Relaxed structures: F-43m BAs(110) on F-43m InP(110)

3 cells of BAs(110) on 2 of InP(110), with [1-1-2] along [001]; the film is strained by +0.5% and +0.5% in the plane and +0.0% along its normal. The learned potential PET-MAD placed the film on the substrate, for up to three pairs of terminations. DFT then relaxed up to 6 Å on each side of the interface, with the rest of the substrate held and the rest of the film rigid, and the same atoms of each slab alone.

The interface (42 As, 42 B, 22 In and 22 P atoms), relaxed in r2SCAN+rVV10:
128
Lattice="0 5.886 0 -8.3241 0 0 0 0 60.48" pbc="T T F"
P -6.245 4.235 7.777
P -2.083 4.235 7.777
In -4.165 5.468 8.438
In -0.003 5.468 8.438
In -6.24 2.93 9.998
In -2.079 2.93 9.998
P -8.322 1.466 10.098
P -4.16 1.466 10.098
P -6.242 4.383 12.131
P -2.08 4.383 12.131
In -8.322 5.865 12.191
In -4.16 5.865 12.191
P -4.162 1.472 14.238
P 0 1.472 14.238
In -6.243 2.943 14.238
In -2.081 2.943 14.238
In -4.162 0 16.319
In 0 0 16.319
P -6.243 4.415 16.319
P -2.081 4.415 16.319
P -4.162 1.472 18.399
P 0 1.472 18.399
In -6.243 2.943 18.399
In -2.081 2.943 18.399
In -4.162 0 20.48
In 0 0 20.48
P -6.243 4.415 20.48
P -2.081 4.415 20.48
P -4.162 1.472 22.562
P 0 1.472 22.562
In -6.243 2.943 22.562
In -2.081 2.943 22.562
In 0 0.003 24.6
P -2.034 4.396 24.635
In -4.131 5.824 24.622
P -6.257 4.406 24.704
P -4.122 1.562 26.576
P -0.054 1.375 26.718
In -6.289 2.776 26.7
In -2.084 3.027 26.792
In -8.168 5.449 28.538
P -2.25 4.782 28.685
In -3.824 0.924 28.981
P -6.68 3.381 29.208
As -1.823 2.252 30.52
B -2.635 4.117 30.474
B -7.939 2.472 30.583
B -5.252 0.361 30.684
As -7.29 0.54 30.702
As -4.805 4.242 30.69
As -1.89 5.248 32.218
As -4.579 1.347 32.347
B -2.492 1.344 32.292
B -8.1 5.329 32.295
B -5.362 3.278 32.384
As -7.418 3.374 32.354
As -7.415 0.394 34.002
B -5.318 0.367 34.007
B -8.113 2.349 34.009
As -1.847 2.326 33.993
As -4.618 4.301 34.012
B -2.54 4.288 33.965
As -4.627 1.357 35.682
B -2.548 1.356 35.683
As -7.402 3.32 35.682
B -5.322 3.318 35.683
B -8.097 5.28 35.683
As -1.852 5.282 35.682
As -7.402 0.377 37.373
B -5.322 0.375 37.373
B -8.097 2.337 37.373
As -1.852 2.338 37.373
As -4.627 4.301 37.373
B -2.548 4.299 37.373
As -4.627 1.357 39.063
B -2.548 1.356 39.064
As -7.402 3.32 39.063
B -5.322 3.318 39.064
B -8.097 5.28 39.064
As -1.852 5.282 39.063
As -7.402 0.377 40.754
B -5.322 0.375 40.754
B -8.097 2.337 40.754
As -1.852 2.338 40.754
As -4.627 4.301 40.754
B -2.548 4.299 40.754
As -4.627 1.357 42.444
B -2.548 1.356 42.444
As -7.402 3.32 42.444
B -5.322 3.318 42.444
B -8.097 5.28 42.444
As -1.852 5.282 42.444
As -7.402 0.377 44.135
B -5.322 0.375 44.135
B -8.097 2.337 44.135
As -1.852 2.338 44.135
As -4.627 4.301 44.135
B -2.548 4.299 44.135
As -4.627 1.357 45.825
B -2.548 1.356 45.825
As -7.402 3.32 45.825
B -5.322 3.318 45.825
B -8.097 5.28 45.825
As -1.852 5.282 45.825
As -7.402 0.377 47.515
B -5.322 0.375 47.516
B -8.097 2.337 47.516
As -1.852 2.338 47.515
As -4.627 4.301 47.515
B -2.548 4.299 47.516
As -4.63 1.355 49.203
B -2.551 1.35 49.189
As -7.405 3.317 49.203
B -5.326 3.312 49.189
B -8.1 5.274 49.189
As -1.856 5.279 49.203
As -7.387 0.402 50.89
B -5.324 0.375 50.903
B -8.099 2.337 50.903
As -1.838 2.364 50.89
As -4.613 4.326 50.89
B -2.55 4.299 50.903
B -2.707 1.14 52.197
B -5.481 3.102 52.197
B -8.256 5.064 52.197
As -4.67 1.306 52.719
As -7.444 3.268 52.719
As -1.895 5.23 52.719

The strained slab of F-43m BAs(110) alone (42 As and 42 B atoms), relaxed in r2SCAN+rVV10:
84
Lattice="0 5.886 0 -8.3241 0 0 0 0 35.84" pbc="T T F"
As -7.434 0.307 6.793
As -1.885 2.269 6.794
As -4.66 4.23 6.794
B -5.471 0.14 7.325
B -8.246 2.102 7.326
B -2.697 4.064 7.327
As -4.597 1.374 8.63
B -2.533 1.35 8.623
As -7.372 3.337 8.63
B -5.308 3.312 8.623
B -8.082 5.274 8.623
As -1.822 5.298 8.63
As -7.388 0.368 10.311
B -5.313 0.361 10.329
B -8.087 2.323 10.329
As -1.839 2.331 10.311
As -4.613 4.293 10.311
B -2.538 4.285 10.329
As -4.611 1.352 12.003
B -2.532 1.351 12.003
As -7.386 3.314 12.003
B -5.306 3.313 12.003
B -8.081 5.275 12.003
As -1.836 5.276 12.003
As -7.386 0.371 13.694
B -5.306 0.37 13.694
B -8.081 2.332 13.694
As -1.836 2.333 13.694
As -4.611 4.295 13.694
B -2.532 4.294 13.694
As -4.611 1.352 15.384
B -2.532 1.351 15.384
As -7.386 3.314 15.384
B -5.306 3.313 15.384
B -8.081 5.275 15.384
As -1.836 5.276 15.384
As -7.386 0.371 17.074
B -5.306 0.37 17.075
B -8.081 2.332 17.075
As -1.836 2.333 17.074
As -4.611 4.295 17.074
B -2.532 4.294 17.075
As -4.611 1.352 18.765
B -2.532 1.351 18.765
As -7.386 3.314 18.765
B -5.306 3.313 18.765
B -8.081 5.275 18.765
As -1.836 5.276 18.765
As -7.386 0.371 20.455
B -5.306 0.37 20.455
B -8.081 2.332 20.455
As -1.836 2.333 20.455
As -4.611 4.295 20.455
B -2.532 4.294 20.455
As -4.611 1.352 22.146
B -2.532 1.351 22.146
As -7.386 3.314 22.146
B -5.306 3.313 22.146
B -8.081 5.275 22.146
As -1.836 5.276 22.146
As -7.386 0.371 23.836
B -5.306 0.37 23.836
B -8.081 2.332 23.836
As -1.836 2.333 23.836
As -4.611 4.295 23.836
B -2.532 4.294 23.836
As -4.614 1.349 25.523
B -2.535 1.345 25.51
As -7.389 3.311 25.523
B -5.31 3.307 25.51
B -8.084 5.269 25.51
As -1.84 5.273 25.523
As -7.371 0.397 27.211
B -5.308 0.37 27.224
B -8.083 2.332 27.224
As -1.822 2.359 27.211
As -4.597 4.321 27.211
B -2.534 4.294 27.224
B -2.691 1.135 28.517
B -5.465 3.097 28.517
B -8.24 5.059 28.517
As -4.654 1.3 29.04
As -7.428 3.263 29.04
As -1.879 5.224 29.04
